Relaxed structures from a DFT study of self-trapped holes (a peroxide at charge +2) in amorphous In-Zn oxide (In:Zn = 2:1)

They can include metastable forms and reference structures, such as a clean host or a free molecule. Learned potentials proposed many of the starting structures, and made any amorphous part.

A periodic cell (In48O96Zn24, charge +2), relaxed in r2SCAN:
168
Lattice="13.0828 0 0 0 13.0828 0 0 0 13.0828" pbc="T T T"
In 8.281 7.628 0.057
Zn 9.767 3.696 0.202
O 5.024 11.399 0.237
O 10.466 1.771 0.388
O 6.079 7.826 0.401
O 0.306 2.897 0.567
O 0.128 7.837 0.58
O 5.434 1.148 0.667
O 3.362 8.901 0.816
O 3.019 3.198 0.868
O 11.046 4.979 0.935
O 8.131 12.971 0.878
O 2.267 0.096 1.049
O 8.038 9.608 1.006
O 0.341 11.067 1.041
O 8.133 2.869 1.155
O 10.329 7.838 1.175
In 5.916 9.814 1.159
O 10.634 10.744 1.207
O 5.391 5.207 1.288
Zn 4.182 12.847 1.433
Zn 1.745 1.866 1.574
O 8.051 6.215 1.663
O 1.191 5.305 1.877
In 3.351 5.04 2.009
In 6.922 1.091 2.163
In 12.675 3.998 2.244
In 7.108 4.328 2.191
Zn 10.108 1.554 2.316
Zn 1.771 11.729 2.291
Zn 0.352 7.091 2.375
In 5.838 7.063 2.392
In 10.066 6.162 2.499
In 9.668 9.392 2.511
In 11.977 11.507 2.525
O 3.448 10.897 2.666
In 3.045 8.811 2.996
O 11.095 3.042 3.056
O 3.84 6.88 3.051
O 5.994 9.102 3.125
O 5.11 0.1 3.223
O 11.107 0.106 3.365
O 0.936 2.243 3.364
O 12.065 5.974 3.421
O 6.305 2.744 3.464
O 1.043 8.513 3.47
O 8.566 1.084 3.652
O 3.678 3.812 3.71
O 8.616 10.84 3.681
O 0.524 11.937 3.799
O 9.043 4.819 3.863
O 6.367 5.668 3.873
O 11.365 9.895 3.918
O 9.204 7.857 4.001
In 4.515 11.407 4.34
In 12.9 0.805 4.438
Zn 4.666 1.628 4.374
Zn 0.224 9.906 4.49
In 9.493 12.459 4.589
Zn 2.154 3.1 4.663
In 7.337 9.641 4.773
In 10.462 3.683 4.901
In 8.013 6.331 4.897
In 4.924 4.715 5.037
O 3.653 9.345 5.027
In 7.52 2.272 5.125
In 12.946 6.116 5.318
Zn 10.483 8.819 5.335
O 11.575 2.006 5.593
O 6.075 11.033 5.645
O 1.143 4.319 5.753
O 6.701 7.874 5.809
O 3.201 12.031 5.773
O 5.978 1.178 5.92
O 3.454 2.138 5.885
In 4.609 7.903 6.178
O 6.412 3.896 6.269
O 11.581 4.768 6.298
O 11.591 7.631 6.348
O 0.637 0.697 6.427
O 9.081 2.856 6.362
O 4.052 5.949 6.41
O 8.916 9.574 6.403
O 0.533 10.281 6.36
O 10.907 12.248 6.381
O 8.441 12.926 6.441
O 1.259 7.051 6.475
O 8.688 6.048 6.81
In 2.63 10.268 6.77
In 12.908 3.065 6.929
In 2.646 0.475 7.015
Zn 12.783 11.998 6.992
In 6.298 12.54 7.044
In 10.235 1.15 7.096
Zn 0.089 8.456 7.213
In 5.208 2.477 7.541
In 2.234 5.458 7.456
In 8.075 7.997 7.578
In 9.306 11.299 7.641
In 8.019 4.239 7.799
In 10.806 6.127 7.787
O 3.728 8.818 7.783
O 4.636 0.426 8.126
O 11.657 2.046 8.348
O 3.902 3.834 8.491
O 1.003 3.91 8.467
O 2.533 11.556 8.462
O 7.007 2.588 8.687
O 7.268 11.585 8.669
O 9.929 4.422 8.84
O 6.504 8.429 8.801
O 9.552 7.399 8.934
O 0.781 8.941 8.891
O 9.463 0.281 8.996
O 12.469 6.18 9.024
O 12.745 12.152 8.958
O 1.968 1.074 9.094
O 10.244 10.36 9.168
Zn 2.394 2.892 9.367
O 2.583 6.346 9.405
In 12.993 1.077 9.698
O 7.385 5.246 9.687
In 3.734 8.196 9.749
In 1.131 10.725 9.814
In 3.531 12.819 9.874
Zn 10.538 2.888 9.967
Zn 12.894 4.557 9.958
Zn 7.773 13.002 10.018
O 10.306 0.504 10.21
Zn 6.842 7.034 10.179
In 6.703 10.057 10.181
In 4.059 4.975 10.285
In 0.593 7.393 10.262
Zn 9.254 5.433 10.413
In 9.99 8.66 10.505
In 11.285 11.671 10.497
O 4.676 9.934 10.594
In 7.165 3.236 10.688
O 12.335 2.903 10.777
O 5.001 6.782 10.815
O 4.597 0.769 11.23
O 2.714 3.524 11.174
O 7.869 8.5 11.173
O 11.896 8.164 11.327
O 2.207 8.611 11.252
O 2.385 11.719 11.335
O 7.44 1.252 11.35
O 9.207 3.553 11.375
O 12.931 10.754 11.435
O 7.375 11.6 11.472
O 12.71 0.312 11.645
O 5.441 3.943 11.575
O 0.241 5.651 11.643
O 9.668 6.606 11.839
O 10.227 10.364 11.824
In 3.478 10.227 12.293
Zn 6.062 12.97 12.27
Zn 12.143 1.931 12.533
In 4.281 2.436 12.467
Zn 0.898 12.273 12.596
Zn 8.723 1.359 12.748
In 1.556 4.403 12.739
Zn 4.954 6.335 12.748
In 11.642 6.555 12.71
O 3.025 5.979 13.01
Zn 2.047 7.668 13.049
In 12.132 9.633 12.991
In 8.831 11.256 13.057

A periodic cell (In48O96Zn24, charge +2), relaxed in HSE06:
168
Lattice="13.0828 0 0 0 13.0828 0 0 0 13.0828" pbc="T T T"
In 8.284 7.617 0.074
Zn 9.753 3.709 0.199
O 5.035 11.372 0.252
O 10.465 1.796 0.388
O 6.083 7.839 0.426
O 0.311 2.926 0.562
O 0.085 7.859 0.587
O 5.441 1.148 0.668
O 3.314 8.924 0.805
O 3.027 3.216 0.855
O 11.041 4.992 0.939
O 8.131 12.963 0.866
O 8.053 9.612 1
O 0.315 11.097 1.031
O 2.284 0.107 1.061
O 8.115 2.879 1.16
O 10.29 7.816 1.204
In 5.954 9.819 1.169
O 10.638 10.723 1.207
O 5.372 5.226 1.288
Zn 4.195 12.838 1.435
Zn 1.75 1.885 1.569
O 8.042 6.187 1.662
O 1.178 5.314 1.888
In 3.336 5.067 2.012
In 6.928 1.089 2.158
In 12.666 4.016 2.226
In 7.062 4.324 2.167
Zn 10.131 1.567 2.323
Zn 1.761 11.737 2.28
Zn 0.334 7.109 2.385
In 5.841 7.065 2.404
In 10.053 6.146 2.506
In 9.672 9.387 2.515
In 11.963 11.503 2.528
O 3.431 10.896 2.694
O 3.849 6.911 3.025
In 3.047 8.821 2.994
O 11.113 3.057 3.072
O 6.025 9.103 3.119
O 5.137 0.073 3.224
O 11.104 0.099 3.374
O 0.942 2.228 3.365
O 12.059 5.987 3.433
O 6.306 2.735 3.461
O 1.058 8.531 3.456
O 8.56 1.083 3.649
O 3.662 3.883 3.719
O 8.64 10.827 3.7
O 0.507 11.942 3.785
O 9.077 4.845 3.9
O 6.375 5.666 3.875
O 11.374 9.882 3.908
O 9.173 7.874 4.009
In 4.522 11.389 4.343
In 12.906 0.808 4.436
Zn 4.696 1.579 4.395
Zn 0.236 9.918 4.483
In 9.482 12.465 4.586
Zn 2.159 3.109 4.653
In 7.349 9.634 4.777
In 10.469 3.678 4.912
In 8.013 6.338 4.9
In 4.934 4.72 5.042
O 3.668 9.338 5.04
In 7.521 2.275 5.118
In 12.922 6.1 5.328
Zn 10.48 8.812 5.328
O 11.594 2.009 5.601
O 6.096 11.04 5.625
O 1.126 4.307 5.756
O 6.696 7.88 5.815
O 3.264 12.024 5.811
O 6.007 1.175 5.942
O 3.463 2.117 5.853
In 4.613 7.904 6.194
O 9.084 2.836 6.348
O 6.41 3.886 6.264
O 11.569 4.768 6.313
O 0.656 0.656 6.402
O 4.047 5.955 6.397
O 11.583 7.623 6.354
O 8.914 9.567 6.412
O 0.57 10.272 6.357
O 10.905 12.247 6.386
O 8.449 12.908 6.437
O 1.236 7.026 6.466
O 8.669 6.053 6.813
In 2.656 10.275 6.783
In 12.895 3.088 6.939
In 2.655 0.483 6.997
Zn 12.795 11.99 6.986
In 6.295 12.525 7.04
In 10.247 1.138 7.088
Zn 0.102 8.454 7.203
In 2.231 5.468 7.443
In 5.232 2.465 7.548
In 8.085 7.996 7.577
In 9.3 11.295 7.63
In 8.024 4.245 7.794
In 10.807 6.138 7.801
O 3.723 8.806 7.796
O 4.635 0.431 8.125
O 11.665 2.035 8.336
O 3.927 3.8 8.492
O 1.007 3.925 8.455
O 2.544 11.547 8.48
O 7.025 2.604 8.678
O 7.259 11.58 8.662
O 9.923 4.434 8.829
O 6.537 8.434 8.805
O 9.553 7.404 8.939
O 0.739 8.947 8.904
O 9.484 0.271 8.995
O 12.455 6.186 9.046
O 12.755 12.145 8.958
O 1.953 1.083 9.074
O 10.212 10.354 9.163
Zn 2.39 2.901 9.36
O 2.611 6.319 9.381
In 12.982 1.068 9.694
O 7.381 5.243 9.681
In 3.712 8.163 9.756
In 1.137 10.72 9.813
In 3.501 12.847 9.867
Zn 10.544 2.914 9.953
Zn 12.929 4.568 9.972
Zn 7.79 12.979 10.016
O 10.32 0.462 10.178
Zn 6.828 7.033 10.178
In 6.702 10.045 10.185
In 4.079 4.951 10.266
In 0.549 7.415 10.272
Zn 9.236 5.435 10.416
In 9.967 8.665 10.513
In 11.286 11.642 10.459
O 4.694 9.852 10.623
In 7.172 3.224 10.674
O 12.329 2.908 10.756
O 4.99 6.755 10.816
O 2.71 3.546 11.169
O 7.871 8.494 11.191
O 2.183 8.586 11.232
O 4.561 0.752 11.251
O 7.446 1.244 11.336
O 11.863 8.178 11.341
O 2.401 11.691 11.329
O 9.195 3.552 11.367
O 12.925 10.763 11.418
O 5.441 3.894 11.54
O 7.37 11.584 11.466
O 12.753 0.339 11.64
O 0.236 5.673 11.661
O 10.225 10.386 11.815
O 9.66 6.597 11.857
In 3.5 10.214 12.287
Zn 6.064 12.974 12.266
Zn 12.152 1.944 12.525
In 4.279 2.432 12.468
Zn 0.914 12.279 12.584
In 1.566 4.42 12.739
In 11.627 6.572 12.723
Zn 8.713 1.368 12.758
Zn 4.912 6.392 12.764
O 3 6.001 13.039
Zn 2.01 7.689 13.05
In 12.132 9.662 12.979
In 8.832 11.252 13.05

A periodic cell (In48O96Zn24, charge +1, net moment 1 μB), relaxed in r2SCAN:
168
Lattice="13.0828 0 0 0 13.0828 0 0 0 13.0828" pbc="T T T"
Zn 1.999 7.686 0
In 8.262 7.629 0.054
Zn 9.725 3.697 0.203
O 5.038 11.406 0.226
O 10.572 1.873 0.413
O 6.063 7.847 0.403
O 5.513 1.146 0.613
O 0.327 3.003 0.632
O 0.09 7.904 0.602
O 3.355 8.888 0.83
O 8.342 13.046 0.787
O 3.036 3.219 0.871
O 11.019 5.002 0.952
O 8.036 9.625 0.993
O 0.404 11.093 1.007
O 2.351 0.131 1.129
O 10.676 10.722 1.137
O 8.178 2.944 1.231
O 10.283 7.822 1.165
In 5.915 9.831 1.169
O 5.374 5.225 1.289
Zn 4.261 12.873 1.435
Zn 1.742 1.897 1.574
O 8.008 6.251 1.692
O 1.192 5.373 1.944
In 7.064 1.17 2.026
In 3.337 5.063 2.029
In 7.082 4.348 2.227
Zn 10.132 1.587 2.293
In 12.656 4.069 2.274
Zn 1.811 11.759 2.323
Zn 0.331 7.147 2.4
In 5.842 7.07 2.397
In 10.038 6.168 2.512
In 9.68 9.401 2.478
In 12.007 11.498 2.475
O 3.461 10.87 2.681
In 3.047 8.809 3.025
O 11.155 3.017 3.129
O 3.852 6.888 3.083
O 6 9.101 3.123
O 5.13 0.084 3.213
O 11.121 0.096 3.304
O 0.945 2.237 3.379
O 6.309 2.705 3.448
O 12.044 6.015 3.438
O 1.042 8.552 3.491
O 8.599 1.09 3.617
O 8.619 10.836 3.648
O 3.673 3.825 3.721
O 0.516 11.944 3.792
O 9.049 4.813 3.88
O 6.35 5.659 3.888
O 11.362 9.894 3.881
O 9.206 7.849 3.977
Zn 4.684 1.635 4.324
In 4.506 11.43 4.349
In 12.854 0.833 4.417
Zn 0.216 9.946 4.498
In 9.516 12.457 4.551
Zn 2.15 3.092 4.674
In 7.334 9.643 4.753
In 10.417 3.628 4.945
In 8.007 6.334 4.887
In 7.507 2.193 5.118
In 4.903 4.725 5.065
O 3.635 9.343 5.061
In 12.921 6.085 5.341
Zn 10.489 8.801 5.299
O 11.506 1.943 5.656
O 6.051 10.997 5.65
O 1.117 4.29 5.776
O 6.69 7.867 5.795
O 3.169 12.021 5.779
O 5.944 1.142 5.914
O 3.462 2.132 5.868
In 4.613 7.923 6.216
O 6.383 3.86 6.264
O 11.562 4.729 6.315
O 10.885 12.204 6.32
O 0.618 0.73 6.405
O 9.036 2.797 6.393
O 4.035 5.966 6.433
O 11.56 7.615 6.354
O 8.899 9.527 6.353
O 0.496 10.29 6.376
O 8.399 12.9 6.36
O 1.214 7.038 6.508
O 8.664 6.023 6.796
In 2.595 10.268 6.793
In 2.627 0.484 6.999
In 12.875 3 6.961
Zn 12.752 12.033 6.975
In 6.276 12.513 7.043
In 10.173 1.057 7.191
Zn 0.047 8.46 7.236
In 5.181 2.446 7.529
In 2.212 5.441 7.461
In 8.069 7.978 7.568
In 9.265 11.246 7.585
In 7.979 4.212 7.787
In 10.777 6.101 7.78
O 3.697 8.823 7.811
O 4.611 0.398 8.125
O 11.602 1.999 8.424
O 3.872 3.819 8.476
O 0.956 3.914 8.478
O 2.456 11.566 8.471
O 7.232 11.505 8.628
O 6.988 2.545 8.672
O 9.888 4.412 8.82
O 6.48 8.388 8.773
O 0.738 8.983 8.915
O 12.667 12.22 8.942
O 9.612 12.969 8.946
O 1.951 1.094 9.035
O 12.423 6.219 9.042
O 9.476 7.29 8.962
O 10.246 10.127 9.008
Zn 2.351 2.901 9.388
O 2.563 6.333 9.411
O 7.332 5.201 9.677
In 12.986 1.093 9.792
In 3.69 8.181 9.77
In 1.024 10.788 9.835
In 3.47 12.836 9.873
Zn 7.926 12.93 9.94
Zn 10.54 2.946 9.97
Zn 12.876 4.605 9.973
Zn 6.811 7 10.161
In 6.684 10.022 10.162
In 4.088 4.949 10.263
In 0.586 7.407 10.265
In 11.029 11.649 10.254
Zn 9.202 5.436 10.396
In 9.968 8.581 10.494
O 4.676 9.867 10.62
In 7.164 3.164 10.685
O 12.288 2.996 10.8
O 4.974 6.762 10.824
O 10.589 0.522 11.06
O 4.579 0.77 11.216
O 2.713 3.556 11.172
O 7.825 8.45 11.162
O 7.539 1.182 11.274
O 11.911 8.216 11.328
O 2.163 8.604 11.279
O 2.39 11.654 11.325
O 9.185 3.551 11.369
O 12.763 11.055 11.401
O 7.366 11.576 11.433
O 5.445 3.889 11.553
O 0.236 5.701 11.669
O 10.143 10.33 11.719
O 0.4 0.783 11.76
O 9.676 6.612 11.823
Zn 6.112 13.003 12.179
In 3.491 10.206 12.309
Zn 9.116 1.154 12.418
Zn 12.23 1.99 12.544
In 4.258 2.422 12.467
Zn 1.005 12.336 12.645
In 1.562 4.43 12.737
In 11.634 6.604 12.744
Zn 4.912 6.38 12.766
In 12.147 9.733 12.885
O 2.998 6.007 13.044
In 8.834 11.245 13.01

A periodic cell (In48O96Zn24, charge +1, net moment 1 μB), relaxed in HSE06:
168
Lattice="13.0828 0 0 0 13.0828 0 0 0 13.0828" pbc="T T T"
In 8.264 7.628 0.066
Zn 9.709 3.705 0.198
O 5.047 11.382 0.245
O 10.559 1.885 0.411
O 6.063 7.868 0.427
O 5.516 1.15 0.622
O 0.343 3.033 0.632
O 0.054 7.911 0.602
O 3.3 8.913 0.817
O 8.294 13.023 0.768
O 3.052 3.235 0.861
O 11.012 5.016 0.955
O 8.055 9.634 0.983
O 0.369 11.113 1
O 2.355 0.139 1.125
O 10.671 10.719 1.146
O 8.145 2.966 1.218
O 10.259 7.816 1.183
In 5.961 9.845 1.182
O 5.361 5.25 1.295
Zn 4.266 12.87 1.436
Zn 1.759 1.914 1.583
O 8.003 6.242 1.691
In 7.075 1.19 2.015
In 3.331 5.087 2.036
O 1.19 5.381 1.966
In 7.048 4.358 2.211
Zn 10.176 1.597 2.307
In 12.649 4.097 2.255
Zn 1.798 11.763 2.301
In 5.846 7.081 2.407
Zn 0.319 7.163 2.406
In 10.03 6.168 2.517
In 9.681 9.402 2.482
In 11.995 11.498 2.48
O 3.437 10.867 2.708
In 3.046 8.819 3.022
O 11.181 3.04 3.14
O 3.862 6.921 3.059
O 6.035 9.107 3.118
O 5.12 0.067 3.224
O 11.126 0.093 3.321
O 0.965 2.209 3.391
O 6.319 2.704 3.447
O 12.042 6.026 3.445
O 1.055 8.566 3.48
O 8.6 1.093 3.604
O 3.666 3.885 3.734
O 8.64 10.823 3.673
O 0.505 11.948 3.779
O 9.08 4.837 3.905
O 6.361 5.667 3.889
O 11.371 9.887 3.873
O 9.199 7.853 3.977
Zn 4.707 1.605 4.344
In 12.87 0.828 4.426
In 4.495 11.425 4.354
Zn 0.228 9.959 4.492
In 9.51 12.463 4.548
Zn 2.158 3.103 4.671
In 7.335 9.652 4.767
In 8.013 6.346 4.886
In 10.428 3.628 4.95
In 7.515 2.192 5.109
In 4.92 4.734 5.069
O 3.645 9.337 5.073
In 12.902 6.069 5.346
Zn 10.484 8.801 5.294
O 6.054 11.015 5.631
O 11.529 1.95 5.66
O 1.105 4.281 5.781
O 6.687 7.879 5.798
O 3.206 12.015 5.817
O 5.973 1.146 5.934
O 3.474 2.119 5.852
In 4.616 7.924 6.225
O 6.384 3.857 6.258
O 11.555 4.73 6.324
O 10.887 12.206 6.319
O 8.407 12.887 6.345
O 0.635 0.706 6.4
O 9.043 2.785 6.373
O 4.03 5.972 6.417
O 11.554 7.609 6.356
O 8.895 9.529 6.364
O 0.53 10.283 6.374
O 1.196 7.014 6.496
O 8.647 6.035 6.795
In 2.618 10.272 6.808
In 2.639 0.496 6.99
In 12.869 3.013 6.965
Zn 12.76 12.023 6.977
In 6.279 12.507 7.039
In 10.186 1.045 7.182
Zn 0.062 8.457 7.22
In 2.209 5.45 7.449
In 5.205 2.44 7.532
In 8.082 7.983 7.567
In 9.26 11.256 7.586
In 7.983 4.223 7.774
In 10.785 6.112 7.788
O 3.695 8.81 7.82
O 4.611 0.406 8.125
O 11.611 1.989 8.416
O 3.903 3.794 8.479
O 0.969 3.912 8.465
O 2.473 11.551 8.495
O 7.22 11.508 8.621
O 7.005 2.57 8.659
O 9.88 4.431 8.801
O 6.513 8.399 8.775
O 0.701 8.981 8.921
O 9.627 12.963 8.925
O 1.95 1.095 9.032
O 9.484 7.294 8.961
O 10.197 10.121 9.021
O 12.676 12.206 8.951
O 12.422 6.206 9.053
Zn 2.366 2.904 9.375
O 2.587 6.307 9.385
O 7.33 5.206 9.667
In 12.991 1.081 9.778
In 3.673 8.155 9.773
In 1.041 10.771 9.836
Zn 10.549 2.989 9.942
In 3.459 12.848 9.87
Zn 7.957 12.916 9.942
Zn 12.924 4.602 9.983
In 4.101 4.932 10.25
Zn 6.794 7.006 10.159
In 6.685 10.019 10.161
In 11.05 11.597 10.238
In 0.547 7.418 10.268
Zn 9.185 5.446 10.39
In 9.947 8.572 10.505
O 4.691 9.808 10.64
In 7.173 3.164 10.665
O 12.283 2.984 10.779
O 4.962 6.741 10.825
O 10.498 0.393 11.109
O 4.545 0.747 11.244
O 2.713 3.57 11.167
O 7.821 8.445 11.176
O 7.528 1.186 11.255
O 11.886 8.203 11.335
O 2.147 8.578 11.25
O 2.402 11.633 11.325
O 9.181 3.551 11.352
O 12.77 11.004 11.38
O 7.371 11.565 11.422
O 5.445 3.848 11.519
O 0.306 0.738 11.744
O 0.237 5.704 11.68
O 10.154 10.31 11.729
O 9.664 6.606 11.838
Zn 6.122 13.011 12.18
In 3.515 10.199 12.305
Zn 9.072 1.166 12.451
Zn 12.238 2.031 12.549
In 4.266 2.42 12.467
Zn 1.006 12.331 12.628
In 1.584 4.445 12.738
In 11.621 6.606 12.746
Zn 4.879 6.436 12.78
In 12.132 9.737 12.885
In 8.845 11.242 12.991
O 2.98 6.026 13.069
Zn 1.967 7.706 13.074

A periodic cell (In48O96Zn24), relaxed in r2SCAN:
168
Lattice="13.0828 0 0 0 13.0828 0 0 0 13.0828" pbc="T T T"
Zn 1.995 7.696 0.008
In 8.275 7.646 0.051
Zn 9.75 3.704 0.225
O 5.052 11.419 0.228
O 6.072 7.863 0.401
O 10.624 1.935 0.474
O 5.558 1.162 0.607
O 0.335 3.038 0.632
O 0.09 7.951 0.607
O 8.413 0.004 0.746
O 3.363 8.893 0.829
O 3.05 3.24 0.861
O 11.032 5.044 0.961
O 8.043 9.645 0.989
O 0.43 11.137 0.986
O 2.401 0.159 1.146
O 10.697 10.734 1.142
O 8.162 3.02 1.211
O 10.277 7.839 1.172
In 5.92 9.844 1.171
O 5.373 5.249 1.297
Zn 4.306 12.899 1.438
Zn 1.745 1.915 1.549
O 8.003 6.286 1.711
In 7.151 1.234 1.965
In 3.333 5.082 2.03
O 1.197 5.412 1.978
Zn 10.206 1.603 2.314
In 12.662 4.105 2.259
In 7.075 4.378 2.253
Zn 1.841 11.788 2.312
In 5.849 7.086 2.402
Zn 0.32 7.181 2.403
In 10.039 6.187 2.52
In 9.693 9.418 2.476
In 12.041 11.5 2.47
O 3.468 10.863 2.682
In 3.044 8.817 3.026
O 3.859 6.909 3.084
O 6.013 9.113 3.125
O 5.116 0.083 3.231
O 11.187 3.06 3.156
O 11.162 0.101 3.3
O 0.972 2.236 3.37
O 12.039 6.06 3.449
O 6.34 2.7 3.458
O 1.041 8.578 3.495
O 8.645 1.115 3.584
O 8.625 10.847 3.632
O 3.689 3.844 3.718
O 0.546 11.948 3.788
O 9.06 4.836 3.891
O 6.348 5.674 3.907
O 11.372 9.909 3.886
O 9.202 7.871 3.99
Zn 4.697 1.641 4.319
In 12.882 0.845 4.415
In 4.503 11.433 4.35
Zn 0.231 9.97 4.513
In 9.541 12.464 4.525
Zn 2.16 3.105 4.663
In 7.352 9.65 4.75
In 8.013 6.343 4.904
In 10.428 3.65 4.961
In 7.533 2.14 5.127
In 4.923 4.7 5.087
O 3.626 9.349 5.067
In 12.93 6.098 5.346
Zn 10.505 8.809 5.3
O 6.047 10.98 5.648
O 11.526 1.959 5.65
O 1.124 4.303 5.765
O 6.701 7.878 5.803
O 3.192 12.028 5.801
O 5.936 1.148 5.924
O 3.474 2.152 5.861
In 4.619 7.932 6.208
O 6.408 3.853 6.285
O 11.576 4.746 6.328
O 10.9 12.217 6.284
O 8.382 12.916 6.273
O 0.64 0.742 6.388
O 9.049 2.802 6.393
O 4.048 5.972 6.428
O 11.57 7.628 6.364
O 8.91 9.536 6.351
O 0.504 10.307 6.389
O 1.227 7.057 6.507
O 8.674 6.025 6.813
In 2.603 10.279 6.815
In 2.643 0.506 7.004
In 12.897 3.004 6.971
Zn 12.758 12.062 6.978
In 6.275 12.506 7.028
In 10.203 1.069 7.18
Zn 0.054 8.472 7.248
In 2.226 5.461 7.459
In 5.208 2.447 7.552
In 8.082 7.989 7.574
In 9.273 11.266 7.558
In 8.017 4.203 7.814
In 10.784 6.102 7.797
O 3.724 8.835 7.815
O 4.623 0.408 8.136
O 11.645 2.005 8.417
O 3.891 3.82 8.477
O 0.975 3.958 8.468
O 2.459 11.587 8.478
O 7.214 11.505 8.613
O 7.011 2.549 8.702
O 6.497 8.386 8.786
O 9.563 12.967 8.827
O 9.933 4.389 8.853
O 0.767 9.008 8.916
O 12.668 12.259 8.93
O 1.956 1.12 9.019
O 12.447 6.264 9.034
O 9.509 7.333 8.956
O 10.269 10.204 9.027
Zn 2.34 2.923 9.393
O 2.599 6.346 9.406
O 7.377 5.208 9.7
In 3.714 8.185 9.775
In 0.991 10.834 9.821
In 12.974 1.105 9.868
In 3.456 12.874 9.886
Zn 7.941 12.965 9.892
Zn 10.556 2.818 10.036
Zn 12.852 4.642 9.954
Zn 6.853 7.007 10.176
In 6.696 10.039 10.157
In 4.133 4.952 10.25
In 0.61 7.434 10.271
In 10.971 11.823 10.257
Zn 9.26 5.414 10.424
In 9.996 8.651 10.475
O 4.699 9.853 10.64
In 7.211 3.162 10.723
O 12.337 3.056 10.813
O 5.006 6.763 10.83
O 10.83 0.693 11.079
O 4.613 0.786 11.214
O 2.747 3.584 11.161
O 7.855 8.48 11.162
O 7.631 1.18 11.275
O 11.93 8.267 11.323
O 2.183 8.6 11.288
O 2.404 11.651 11.315
O 9.219 3.569 11.395
O 12.759 11.164 11.396
O 7.381 11.594 11.416
O 5.473 3.882 11.554
O 0.249 5.749 11.674
O 10.167 10.399 11.71
O 0.655 0.929 11.78
O 9.7 6.642 11.82
Zn 6.169 13.04 12.162
Zn 9.317 1.109 12.334
In 3.499 10.216 12.311
Zn 12.259 1.943 12.528
In 4.267 2.43 12.465
Zn 1.023 12.388 12.623
In 1.564 4.431 12.704
In 11.646 6.649 12.749
Zn 4.905 6.406 12.773
In 12.161 9.803 12.848
In 8.838 11.262 13.005
O 2.993 6.016 13.051
